Relaxed point defects in Ca2WO5 (P21/c)

Each is one defect in a periodic cell, named by the atoms that it adds and removes. Nearby atoms may have rearranged, and its site needn't be the most stable one. Unless it was free, the lattice is the bulk crystal's, which may come from another functional.

One Ca vacancy (Ca31O80W16, charge -2), loosely relaxed in r2SCAN:
127
Lattice="-3.8106 0 -10.4538 7.4344 -10.569 0.0015 -7.4344 -10.569 -0.0015" pbc="T T T"
W -7.532 -10.574 -10.451
O -5.654 -16.55 -10.442
W -3.794 -15.858 -10.417
O -1.928 -15.17 -10.42
O -5.661 -5.965 -10.426
W -7.498 -5.258 -10.436
W -3.789 -5.287 -10.426
O -1.929 -4.619 -10.445
O -6.965 -14.233 -9.704
O 0.504 -14.209 -9.692
O -7.01 -8.948 -9.683
O 0.374 -8.949 -9.695
O -4.357 -19.63 -9.608
O -4.151 -14.41 -9.252
O -4.221 -9.136 -9.303
O -4.144 -3.839 -9.26
Ca -1.755 -18.428 -9.126
Ca -1.699 -13.147 -9.083
Ca -1.745 -7.887 -9.117
Ca -1.719 -2.615 -9.068
O -3.42 -1.073 -9.078
O -3.499 -16.936 -8.885
O -3.472 -11.632 -8.933
O -3.493 -6.371 -8.898
O -0.28 -16.634 -8.691
O -7.69 -11.401 -8.712
O -0.251 -11.387 -8.702
O -0.28 -6.102 -8.711
Ca -5.621 -12.766 -8.496
Ca 1.891 -12.647 -8.468
Ca 1.811 -7.559 -8.476
Ca -5.658 -7.488 -8.484
Ca -3.808 -10.116 -7.168
Ca -3.798 -4.851 -7.164
Ca -3.794 -15.401 -7.148
O -1.492 -19.059 -6.964
O -1.744 -8.743 -6.973
O -1.732 -3.541 -6.987
O -1.706 -14.026 -6.941
O -5.935 -14.29 -6.755
O 1.499 -14.266 -6.774
O -5.95 -9.005 -6.738
O 1.272 -8.913 -6.708
Ca -0.276 -10.555 -6.57
Ca -7.828 -10.47 -6.625
Ca -0.222 -15.797 -6.533
Ca -0.243 -5.25 -6.545
O -5.211 -11.792 -6.395
O -5.256 -6.489 -6.404
O 2.188 -6.474 -6.393
O 2.135 -11.754 -6.304
O -2.388 -1.091 -6.084
O -2.459 -11.59 -5.962
O -2.452 -6.308 -5.963
O -2.444 -16.784 -5.909
O -7.478 -12.543 -5.256
O 3.681 -8.47 -5.264
W 1.816 -7.931 -5.254
W -1.897 -2.645 -5.252
W -1.921 -18.46 -5.247
O -3.757 -13.906 -5.202
W -5.612 -13.215 -5.221
W -1.894 -13.216 -5.193
W 1.839 -13.222 -5.226
O -0.068 -12.553 -5.198
O -3.749 -8.608 -5.224
W -5.644 -7.919 -5.212
W -1.901 -7.931 -5.218
O -0.076 -7.219 -5.187
O -3.76 -3.349 -5.235
O -0.02 -17.777 -5.143
O -1.43 -20.136 -4.552
O -1.339 -9.563 -4.479
O -1.343 -4.287 -4.472
O -1.384 -14.825 -4.406
Ca 3.777 -10.611 -4.229
O 1.412 -14.681 -4.053
O -5.956 -9.378 -4.064
O 1.551 -9.405 -4.06
O -5.999 -14.643 -4.039
Ca -3.573 -15.946 -3.855
Ca -3.557 -10.615 -3.9
Ca -3.533 -5.34 -3.872
O 2.139 -12.184 -3.663
O -5.298 -12.137 -3.7
O -5.249 -6.866 -3.685
O 2.047 -6.844 -3.68
O -2.105 -12.38 -3.458
O -2.11 -7.143 -3.454
O -2.161 -1.833 -3.546
O -2.027 -17.683 -3.441
Ca -7.477 -10.995 -3.354
Ca 0.024 -11.015 -3.291
Ca -0.013 -5.743 -3.262
Ca -0.012 -16.309 -3.241
Ca -5.574 -8.382 -1.957
Ca 1.862 -8.381 -1.969
Ca 1.81 -13.675 -1.941
Ca -5.674 -13.622 -1.939
O 3.916 -9.814 -1.773
O -0.198 -20.076 -1.678
O -3.527 -15.04 -1.738
O -3.506 -9.772 -1.741
O -3.528 -4.456 -1.735
O -0.333 -14.797 -1.488
O -0.307 -9.502 -1.549
O -0.338 -4.243 -1.505
Ca -2.03 -2.654 -1.381
Ca -1.944 -18.632 -1.307
Ca -2.073 -13.264 -1.34
Ca -2.046 -7.982 -1.314
O 0.208 -1.46 -1.309
O 0.328 -12.026 -1.181
O 0.437 -17.288 -1.122
O 0.391 -6.745 -1.126
O 3.208 -6.915 -0.773
O -4.296 -12.196 -0.742
O 3.119 -12.221 -0.706
O -4.215 -6.898 -0.74
W -3.691 -15.873 -0.003
O -1.873 -11.249 -0.004
O 5.552 -11.24 -0.028
W -7.427 -10.558 -0.047
W 0.008 -10.571 -0.014
W 3.727 -10.582 -0.038
O -5.56 -9.869 -0.002
O 1.849 -9.896 -0.018

One interstitial O atom (Ca32O81W16, charge -2), loosely relaxed in r2SCAN:
129
Lattice="-3.8106 0 -10.4538 7.4344 -10.569 0.0015 -7.4344 -10.569 -0.0015" pbc="T T T"
W -0.146 -15.852 -10.451
W -3.914 -10.612 -10.452
O -1.947 -9.846 -10.451
W -7.382 -15.797 -10.351
W -4.032 -15.724 -10.398
O -5.675 -11.289 -10.415
W -7.612 -10.559 -10.447
O -5.713 -14.651 -10.241
O 0.46 -14.231 -9.708
O -6.962 -8.992 -9.673
O 0.505 -9.001 -9.722
O -4.09 -19.667 -9.289
O -4.212 -9.128 -9.31
O -4.164 -3.8 -9.32
Ca -1.995 -2.579 -9.183
Ca -1.843 -18.365 -9.125
O -3.719 -14.302 -9.086
Ca -1.698 -13.217 -9.086
Ca -1.721 -7.829 -9.143
O -7.673 -14.471 -9.028
O -3.352 -11.578 -8.967
O -3.495 -6.328 -8.951
O -3.586 -16.85 -8.917
O -3.595 -1.017 -8.875
O -0.262 -16.674 -8.679
O -7.791 -11.415 -8.736
O -0.249 -11.383 -8.719
O -0.117 -6.328 -8.674
Ca -5.761 -13.014 -8.613
Ca 1.782 -12.754 -8.519
Ca -5.637 -7.466 -8.536
Ca 1.835 -7.527 -8.498
Ca -3.835 -10.149 -7.22
Ca 3.634 -10.101 -7.156
Ca -3.847 -4.817 -7.208
Ca -3.658 -15.408 -7.133
O -1.726 -19.301 -6.984
O -1.732 -8.734 -7.017
O -1.934 -3.347 -6.957
O -1.567 -14.013 -6.862
Ca -0.377 -5.063 -6.851
O 1.552 -14.249 -6.78
O -5.874 -14.376 -6.731
O -5.949 -8.994 -6.727
O 1.469 -8.996 -6.712
Ca -7.69 -10.533 -6.634
Ca -0.275 -10.519 -6.596
Ca -0.116 -15.834 -6.543
O -5.324 -11.823 -6.527
O 2.144 -11.736 -6.394
O -5.267 -6.471 -6.397
O -5.034 -17.107 -6.344
O -2.282 -16.837 -5.991
O -2.497 -11.572 -5.996
O -2.42 -6.262 -6.047
O -2.473 -0.949 -5.916
W -5.686 -13.189 -5.266
O -7.511 -12.544 -5.262
O -3.719 -8.558 -5.26
W -1.821 -7.874 -5.302
O -0.009 -7.181 -5.319
W -1.85 -18.492 -5.227
O -0.008 -17.828 -5.179
O -3.759 -13.859 -5.231
W -1.961 -13.188 -5.199
W 1.733 -13.168 -5.22
O -0.064 -12.491 -5.214
O 3.726 -8.591 -5.21
W -5.561 -7.933 -5.211
W 1.865 -7.904 -5.223
W -2.007 -2.621 -5.196
O -3.8 -3.304 -5.121
O -1.272 -20.108 -4.487
O -1.288 -9.5 -4.542
O -1.379 -4.234 -4.505
O -1.497 -14.735 -4.242
O 1.334 -14.649 -4.135
O -5.974 -14.607 -4.045
O -5.911 -9.358 -4.015
O 1.57 -9.355 -4.011
Ca 3.849 -10.596 -3.876
Ca -3.546 -10.53 -3.878
Ca -3.532 -5.352 -3.896
Ca -3.589 -15.888 -3.826
O -5.265 -12.109 -3.77
O 2.149 -12.152 -3.689
O -5.29 -6.832 -3.688
O 2.079 -6.817 -3.679
O -2.123 -17.69 -3.493
O -2.034 -12.21 -3.525
O -2.064 -7.112 -3.537
O -2.076 -1.793 -3.444
Ca -7.403 -11.017 -3.28
Ca 0.045 -10.934 -3.287
Ca -0.014 -5.682 -3.339
Ca -0.027 -16.295 -3.217
Ca -5.542 -13.654 -1.954
Ca 1.864 -13.676 -1.948
Ca -5.645 -8.292 -1.899
Ca 1.824 -8.295 -1.916
O 3.868 -9.774 -1.764
O -3.528 -4.495 -1.778
O -3.56 -15 -1.681
O -3.517 -9.747 -1.732
O -0.133 -14.732 -1.568
Ca -1.931 -13.242 -1.553
O -0.345 -4.179 -1.573
O -0.313 -20.077 -1.545
O -0.279 -9.481 -1.529
Ca -2.107 -18.621 -1.382
Ca -2.022 -7.944 -1.337
Ca -2.104 -2.73 -1.328
O 0.358 -11.993 -1.219
O 0.273 -6.726 -1.239
O 0.351 -17.203 -1.097
O 0.489 -1.427 -1.096
O -4.143 -12.235 -0.776
O 3.194 -12.211 -0.76
O -4.207 -6.954 -0.738
O 3.173 -6.834 -0.68
O 5.567 -11.256 -0.057
W 0.034 -5.263 -0.058
O 1.831 -4.668 -0.124
O -1.872 -16.865 -0.039
O 1.895 -15.235 -0.01
W 7.335 -10.578 0.001
W 3.604 -10.547 -0.005
O -5.575 -9.887 -0.003
O -1.867 -5.938 -0.001

One interstitial O atom (Ca32O81W16, charge -1, atomic moments summing to 0.9 μB), loosely relaxed in r2SCAN:
129
Lattice="-3.8106 0 -10.4538 7.4344 -10.569 0.0015 -7.4344 -10.569 -0.0015" pbc="T T T"
W -7.445 -15.858 -10.44
W -4.046 -15.752 -10.397
O -5.687 -11.261 -10.429
W -7.624 -10.546 -10.436
O -9.397 -9.873 -10.45
O -5.831 -14.628 -10.202
O 0.467 -14.226 -9.711
O -6.97 -8.965 -9.694
O 0.466 -8.983 -9.749
O -4.127 -19.672 -9.289
O -4.191 -9.111 -9.309
O -4.145 -3.8 -9.303
Ca -1.843 -18.366 -9.122
O -7.497 -14.393 -9.058
O -3.748 -14.326 -9.104
Ca -1.72 -13.195 -9.087
Ca -1.777 -7.85 -9.144
Ca -1.941 -2.545 -9.14
O -3.434 -11.596 -8.951
O -3.616 -16.866 -8.914
O -3.505 -6.333 -8.917
O -3.573 -1.021 -8.899
O -0.274 -16.661 -8.694
O -7.773 -11.377 -8.719
O -0.255 -11.376 -8.719
O -0.193 -6.269 -8.725
Ca -5.577 -12.886 -8.557
Ca 1.788 -12.759 -8.51
Ca -5.65 -7.461 -8.521
Ca 1.791 -7.534 -8.517
Ca -3.806 -10.119 -7.203
Ca 3.656 -10.107 -7.169
Ca -3.822 -4.819 -7.184
Ca -3.693 -15.416 -7.129
O -1.715 -19.295 -6.981
O -1.733 -8.722 -7.008
O -1.827 -3.411 -6.975
O -1.588 -14.012 -6.903
O 1.543 -14.255 -6.767
O -5.839 -14.325 -6.74
O -5.946 -8.983 -6.738
O 1.475 -9.003 -6.735
Ca -0.278 -5.127 -6.75
Ca -7.677 -10.527 -6.603
Ca -0.28 -10.509 -6.587
Ca -0.148 -15.816 -6.54
O -5.281 -11.78 -6.462
O -5.127 -17.088 -6.383
O 2.198 -11.75 -6.383
O -5.27 -6.466 -6.388
O -2.339 -16.847 -5.987
O -2.457 -11.577 -6.02
O -2.427 -6.266 -6.015
O -2.43 -0.99 -5.965
W -1.805 -7.869 -5.277
O -0.012 -7.195 -5.302
W -1.824 -18.481 -5.229
O -0.017 -17.821 -5.191
O -3.741 -13.863 -5.217
W -5.685 -13.177 -5.24
W -1.958 -13.203 -5.222
W 1.736 -13.169 -5.218
O -7.49 -12.541 -5.243
O -0.047 -12.494 -5.225
O -3.722 -8.561 -5.247
O 3.718 -8.593 -5.228
W -5.54 -7.936 -5.216
W 1.893 -7.927 -5.238
O -3.772 -3.318 -5.162
W -1.991 -2.651 -5.208
O -1.318 -20.115 -4.472
O -1.317 -9.513 -4.526
O -1.346 -4.25 -4.498
O -1.429 -14.77 -4.332
O -5.96 -14.623 -4.052
O 1.388 -14.647 -4.098
O -5.935 -9.36 -4.031
O 1.517 -9.366 -4.043
Ca -3.577 -15.895 -3.865
Ca 3.86 -10.614 -3.904
Ca -3.544 -10.546 -3.888
Ca -3.54 -5.355 -3.889
O 2.161 -12.155 -3.685
O -5.252 -12.124 -3.732
O -5.304 -6.837 -3.685
O 2.1 -6.84 -3.694
O -2.113 -17.682 -3.493
O -2.034 -12.251 -3.533
O -2.059 -7.111 -3.513
O -2.07 -1.814 -3.469
Ca -7.408 -11.008 -3.28
Ca 0.024 -10.957 -3.294
Ca 0.008 -5.696 -3.31
Ca -0.016 -16.282 -3.22
Ca -5.572 -13.657 -1.938
Ca 1.833 -13.669 -1.946
Ca -5.631 -8.305 -1.912
Ca 1.806 -8.345 -1.95
O 3.847 -9.798 -1.78
O -3.522 -4.485 -1.771
O -3.588 -15.007 -1.719
O -3.532 -9.758 -1.736
O -0.302 -20.055 -1.545
O -0.237 -14.724 -1.531
Ca -2.01 -13.182 -1.512
O -0.303 -9.477 -1.537
O -0.293 -4.186 -1.543
Ca -2.121 -18.656 -1.416
Ca -2.056 -7.953 -1.335
Ca -2.086 -2.73 -1.338
O 0.35 -11.988 -1.206
O 0.35 -6.72 -1.189
O 0.401 -17.175 -1.076
O 0.449 -1.415 -1.128
O 3.18 -12.224 -0.755
O 3.175 -6.868 -0.751
O -4.178 -12.237 -0.739
O -4.201 -6.934 -0.75
O -1.886 -16.861 -0.091
O 5.555 -11.247 -0.054
W 3.638 -15.829 -0.001
O 1.879 -15.212 -0.021
W -0.107 -10.592 -0.008
W 3.598 -10.562 -0.011
W 7.329 -10.573 -0.006
O 1.847 -9.87 0
O -1.853 -5.931 0
W -0.009 -5.282 -0.017
O 1.877 -4.661 -0.01

One interstitial W atom (Ca32O80W17, charge +6), loosely relaxed in r2SCAN:
129
Lattice="-3.8106 0 -10.4538 7.4344 -10.569 0.0015 -7.4344 -10.569 -0.0015" pbc="T T T"
W -0.184 -15.847 -10.371
O -2.088 -15.09 -10.375
W -11.12 -10.592 -10.438
O -1.901 -9.87 -10.434
O -5.747 -5.985 -10.382
W -3.961 -5.333 -10.41
O -5.693 -16.466 -10.261
O -6.89 -14.184 -9.774
O 0.46 -8.878 -9.775
O 0.417 -14.228 -9.665
O -6.979 -8.933 -9.728
O -4.155 -9.108 -9.296
O -4.179 -3.862 -9.302
O -3.958 -19.766 -9.181
O -3.393 -17.054 -9.12
Ca -1.632 -12.974 -9.142
Ca -1.656 -18.599 -9.039
O -4.418 -14.582 -9.026
Ca -1.709 -7.889 -9.037
Ca -1.727 -2.55 -9.001
O -3.487 -11.619 -8.928
O -3.397 -6.323 -8.926
O -3.505 -1.133 -8.913
O -7.696 -11.334 -8.733
O -0.214 -11.269 -8.714
O -0.459 -16.581 -8.617
Ca -5.599 -12.365 -8.592
Ca 1.965 -7.759 -8.625
O -0.152 -5.788 -8.619
Ca 1.819 -12.733 -8.482
Ca -5.621 -7.543 -8.478
W -5.993 -15.322 -8.352
Ca -2.995 -15.549 -7.446
O -5.313 -16.5 -7.179
Ca -3.772 -10.076 -7.169
O -6.377 -14.091 -7.096
O -1.479 -13.921 -7.053
Ca 3.7 -10.196 -7.107
Ca -3.792 -4.838 -7.14
O -1.688 -8.706 -6.934
O -1.786 -3.45 -6.858
O -1.686 -19.361 -6.844
O 1.644 -14.205 -6.77
O -5.883 -9.007 -6.747
O 1.569 -8.868 -6.722
Ca -0.221 -10.49 -6.572
Ca 0.06 -15.729 -6.51
Ca -7.616 -10.543 -6.536
O -5.36 -11.753 -6.442
O -5.326 -6.472 -6.409
O 2.114 -11.682 -6.33
Ca -0.536 -5.24 -6.208
O -2.48 -11.563 -6.02
O -2.69 -17.017 -5.934
O -2.48 -6.322 -5.913
O -2.407 -1.002 -5.884
O -3.822 -13.888 -5.558
W -1.801 -13.143 -5.329
W -1.962 -18.543 -5.152
O -0.108 -17.825 -5.213
W 1.916 -13.183 -5.192
W -5.518 -13.145 -5.208
O -7.457 -12.54 -5.151
O -0.055 -12.497 -5.235
O -3.764 -8.613 -5.168
W -1.987 -7.986 -5.17
W -5.718 -7.909 -5.21
O 0.032 -7.281 -5.2
O 3.609 -8.688 -5.129
O -3.748 -3.273 -5.083
W -1.843 -2.596 -5.122
W 1.73 -8.153 -5.026
O -1.506 -14.848 -4.603
O -1.354 -9.581 -4.453
O -6.047 -14.724 -4.374
O -1.408 -4.259 -4.33
O -1.506 -20.081 -4.238
Ca -3.584 -15.855 -4.124
O 1.303 -14.609 -4.122
O -6.069 -9.384 -4.093
Ca -3.492 -10.614 -3.89
O 1.351 -9.479 -3.943
Ca 3.875 -10.695 -3.809
O 2.187 -6.864 -3.777
Ca -3.539 -5.357 -3.817
O -5.19 -12.218 -3.717
O -5.296 -6.869 -3.708
O 2.077 -12.124 -3.644
O -2.116 -17.564 -3.48
O -2.125 -12.444 -3.549
O -2.011 -7.127 -3.452
Ca -0.141 -16.22 -3.382
O -2.066 -1.821 -3.386
Ca -0.097 -11.122 -3.231
Ca -7.526 -10.976 -3.216
Ca 0.001 -5.758 -3.221
Ca -5.567 -8.407 -1.977
O -3.546 -15.012 -1.89
Ca -5.682 -13.613 -1.942
Ca 1.81 -13.631 -1.938
Ca 1.81 -8.395 -1.857
O -3.525 -9.73 -1.788
O 3.849 -9.723 -1.76
O -3.644 -4.494 -1.665
O -0.265 -9.503 -1.558
Ca -2.069 -18.617 -1.498
O -0.426 -14.791 -1.46
O -0.249 -4.239 -1.503
O -0.323 -20.06 -1.445
O 0.253 -17.341 -1.362
Ca -2.038 -13.151 -1.403
Ca -2.017 -8.01 -1.323
Ca -2.071 -2.763 -1.301
O 0.422 -1.439 -1.176
O 0.341 -12.038 -1.126
O 0.373 -6.738 -1.132
O -4.208 -12.214 -0.789
O 3.197 -12.165 -0.747
O -4.379 -6.887 -0.658
O 3.201 -6.883 -0.729
W -3.848 -15.776 -0.289
W 0.068 -16.034 -0.175
O -1.833 -11.17 -0.081
W -3.645 -10.57 -0.066
O -5.52 -9.935 -0.061
O 5.615 -11.243 -0.031
W 3.85 -10.575 -0.032
W 0.129 -10.507 -0.017
O 1.908 -4.576 -0.02

One interstitial W atom (Ca32O80W17, charge +5, atomic moments summing to 0.9 μB), loosely relaxed in r2SCAN:
129
Lattice="-3.8106 0 -10.4538 7.4344 -10.569 0.0015 -7.4344 -10.569 -0.0015" pbc="T T T"
W -0.107 -15.862 -10.394
O -2.046 -15.102 -10.398
W -11.118 -10.578 -10.444
O -1.899 -9.871 -10.416
O -5.707 -5.967 -10.423
W -3.877 -5.302 -10.429
O -5.674 -16.528 -10.302
O -6.958 -8.91 -9.758
O 0.412 -14.221 -9.667
O -7.018 -14.075 -9.718
O 0.476 -8.894 -9.735
O -4.16 -9.126 -9.286
O -4.204 -3.863 -9.3
O -3.97 -19.748 -9.195
O -3.372 -17.013 -9.07
O -4.451 -14.595 -9.114
Ca -1.629 -13.01 -9.138
Ca -1.641 -18.569 -9.048
Ca -1.677 -7.862 -9.02
Ca -1.733 -2.548 -9.016
O -3.494 -11.643 -8.928
O -3.411 -6.335 -8.933
O -3.513 -1.12 -8.915
O -7.72 -11.292 -8.747
O -0.219 -11.293 -8.706
O -0.358 -16.621 -8.65
Ca -5.638 -12.378 -8.58
Ca 1.975 -7.72 -8.583
O -0.222 -5.846 -8.598
W -6.053 -15.336 -8.464
Ca 1.813 -12.741 -8.483
Ca -5.604 -7.52 -8.499
Ca -3.192 -15.489 -7.336
Ca -3.777 -10.09 -7.173
O -5.401 -16.472 -7.148
O -6.335 -14.086 -7.109
Ca 3.687 -10.192 -7.116
Ca -3.784 -4.845 -7.147
O -1.53 -13.957 -7.036
O -1.697 -19.347 -6.86
O -1.684 -8.727 -6.934
O -1.783 -3.453 -6.866
O 1.612 -14.223 -6.764
O -5.896 -8.998 -6.761
O 1.578 -8.884 -6.706
Ca -0.22 -10.5 -6.572
Ca 0.004 -15.753 -6.537
Ca -7.633 -10.531 -6.535
O -5.351 -11.746 -6.437
O -5.312 -6.471 -6.406
O 2.104 -11.696 -6.344
Ca -0.455 -5.226 -6.206
O -2.484 -11.576 -6.013
O -2.642 -16.992 -5.918
O -2.443 -6.325 -5.935
O -2.438 -1.006 -5.889
O -3.821 -13.907 -5.518
W -1.806 -13.153 -5.309
W -1.96 -18.55 -5.153
O -0.102 -17.829 -5.216
W -5.542 -13.182 -5.249
W 1.911 -13.194 -5.197
O -7.475 -12.538 -5.181
O -0.062 -12.504 -5.233
O -3.765 -8.613 -5.185
W -1.988 -7.988 -5.179
W -5.717 -7.91 -5.222
O 0.032 -7.294 -5.183
O 3.619 -8.682 -5.125
O -3.757 -3.286 -5.104
W -1.849 -2.6 -5.139
W 1.728 -8.142 -5.019
O -1.488 -14.844 -4.562
O -1.355 -9.583 -4.452
O -6.087 -14.741 -4.387
O -1.468 -20.107 -4.288
O -1.427 -4.259 -4.34
O 1.314 -14.608 -4.101
O -6.044 -9.392 -4.098
Ca -3.549 -15.866 -4.049
Ca -3.526 -10.627 -3.893
O 1.362 -9.469 -3.928
Ca 3.89 -10.69 -3.796
O 2.199 -6.858 -3.774
Ca -3.545 -5.356 -3.825
O -5.227 -12.247 -3.746
O 2.082 -12.12 -3.657
O -5.303 -6.868 -3.714
O -2.096 -17.603 -3.462
O -2.133 -12.44 -3.537
O -2.027 -7.127 -3.463
Ca -0.115 -16.237 -3.363
O -2.062 -1.82 -3.394
Ca -0.098 -11.115 -3.225
Ca -7.501 -10.996 -3.225
Ca -0.022 -5.752 -3.222
Ca -5.564 -8.402 -1.984
Ca -5.654 -13.629 -1.94
Ca 1.824 -13.629 -1.939
O -3.517 -14.996 -1.846
O -3.526 -9.705 -1.804
Ca 1.812 -8.386 -1.839
O 3.862 -9.709 -1.741
O -3.609 -4.483 -1.684
O -0.336 -20.069 -1.462
O -0.408 -14.802 -1.458
O -0.262 -9.509 -1.547
O -0.26 -4.221 -1.525
Ca -2.064 -18.586 -1.43
Ca -2.039 -13.166 -1.389
O 0.286 -17.349 -1.332
Ca -2.008 -8.002 -1.331
Ca -2.062 -2.751 -1.305
O 0.357 -6.736 -1.158
O 0.441 -1.436 -1.167
O 0.351 -12.039 -1.129
O -4.203 -12.173 -0.833
O 3.201 -12.16 -0.749
O -4.368 -6.876 -0.686
O 3.159 -6.893 -0.685
W 0.115 -16.021 -0.155
W -3.811 -15.792 -0.228
O -1.835 -11.175 -0.079
W -3.641 -10.554 -0.077
O -5.521 -9.909 -0.066
O 5.616 -11.242 -0.026
W 3.85 -10.573 -0.017
W 0.131 -10.516 -0.006
O 1.881 -4.567 -0.028

O in place of one Ca atom (Ca31O81W16, charge +2), loosely relaxed in r2SCAN:
128
Lattice="-3.8106 0 -10.4538 7.4344 -10.569 0.0015 -7.4344 -10.569 -0.0015" pbc="T T T"
O -5.655 -16.55 -10.452
W -3.725 -15.858 -10.419
O -1.928 -15.186 -10.428
O -1.951 -9.87 -10.448
W -3.726 -5.258 -10.425
O -1.925 -4.606 -10.449
O -6.948 -14.218 -9.727
O 0.472 -14.206 -9.725
O -7.046 -8.955 -9.683
O 0.38 -8.94 -9.672
O -4.3 -19.762 -9.383
O -4.148 -14.424 -9.26
O -4.271 -9.134 -9.337
O -4.19 -3.868 -9.247
Ca -1.757 -18.442 -9.136
Ca -1.74 -13.149 -9.094
Ca -1.754 -7.827 -9.141
Ca -1.635 -2.632 -9.121
O -3.475 -1.238 -9.107
O -3.522 -16.958 -8.892
O -3.498 -11.62 -8.936
O -3.529 -6.362 -8.891
O -0.295 -16.633 -8.724
O -7.697 -11.401 -8.707
O -0.262 -11.399 -8.707
O -0.294 -6.059 -8.718
Ca 1.81 -12.724 -8.595
Ca -5.599 -12.76 -8.531
Ca 1.809 -7.565 -8.469
Ca -5.67 -7.461 -8.511
Ca -3.822 -15.43 -7.176
Ca -3.845 -10.089 -7.193
Ca -3.814 -4.866 -7.161
O -1.489 -19.131 -6.991
O -1.689 -14.02 -6.96
O -1.826 -8.656 -6.977
O 3.732 -11.103 -6.933
O -1.794 -3.381 -6.889
O -5.938 -14.247 -6.772
O -5.907 -8.937 -6.77
O 1.555 -14.116 -6.746
Ca -7.609 -10.439 -6.652
O 1.259 -8.942 -6.686
Ca -0.217 -15.809 -6.586
Ca -0.416 -10.45 -6.646
Ca -0.144 -5.28 -6.595
O 2.536 -11.588 -6.477
O -5.343 -11.734 -6.394
O 2.129 -6.467 -6.411
O -5.35 -6.401 -6.379
O -2.668 -0.805 -6.13
O -2.456 -11.597 -6.004
O -2.461 -16.815 -5.938
O -2.446 -6.216 -5.894
W -1.866 -18.457 -5.317
O -7.601 -12.519 -5.253
O 0.064 -12.483 -5.287
O 3.685 -8.505 -5.326
W 1.888 -7.961 -5.267
O -0.056 -17.79 -5.182
O -3.743 -13.884 -5.202
W -5.554 -13.213 -5.235
W -1.863 -13.204 -5.243
O -3.774 -8.542 -5.183
W -5.587 -7.904 -5.217
W -1.847 -7.863 -5.212
O -0.071 -7.207 -5.194
W 1.797 -13.38 -5.055
O -3.767 -3.357 -5.143
W -1.836 -2.809 -5.091
O -1.489 -20.209 -4.595
O -1.311 -14.805 -4.465
O -1.377 -9.539 -4.518
O -1.35 -4.308 -4.333
O -6.061 -9.335 -4.096
O 1.325 -4.032 -4.102
O 1.37 -14.721 -3.996
O 1.544 -9.383 -4.031
Ca -3.532 -10.597 -3.89
Ca 3.778 -10.453 -3.916
Ca -3.548 -15.981 -3.847
Ca -3.565 -5.456 -3.778
O -5.334 -12.11 -3.726
O 2.161 -12.149 -3.729
O -5.349 -6.832 -3.666
O 2.078 -6.844 -3.704
O -2.212 -1.756 -3.591
O -2.067 -17.756 -3.466
O -2.033 -12.374 -3.52
O -2.083 -7.147 -3.425
Ca -7.488 -10.973 -3.346
Ca -0.006 -10.954 -3.302
Ca -0.094 -16.409 -3.206
Ca 0.042 -5.817 -3.202
Ca -5.576 -8.372 -1.958
Ca -5.653 -13.626 -1.949
Ca 1.846 -8.35 -1.945
O -3.55 -15.02 -1.761
Ca 1.795 -13.643 -1.842
O -3.573 -4.421 -1.756
O -3.543 -9.769 -1.744
O 3.889 -9.753 -1.738
O -0.293 -20.084 -1.599
O -0.305 -9.496 -1.559
O -0.318 -14.833 -1.512
O -0.34 -4.243 -1.512
Ca -2.026 -13.274 -1.374
Ca -2.073 -2.679 -1.376
Ca -2.052 -18.577 -1.318
Ca -2.036 -8.007 -1.288
O 0.23 -1.457 -1.252
O 0.312 -12.009 -1.198
O 0.401 -17.339 -1.101
O 0.401 -6.748 -1.098
O -4.218 -6.891 -0.791
O 3.214 -6.896 -0.782
O -4.318 -12.19 -0.739
O 3.125 -12.178 -0.737
W -3.621 -15.871 -0.021
O -1.869 -11.258 -0.037
O 5.552 -11.234 -0.047
W -3.629 -10.609 -0.009
W 3.79 -10.585 -0.004
W -7.352 -10.498 -0.04
W 0.09 -10.527 -0.019
O -5.581 -9.88 -0.001
O -1.852 -5.959 -0.012
W -3.633 -5.294 -0.009
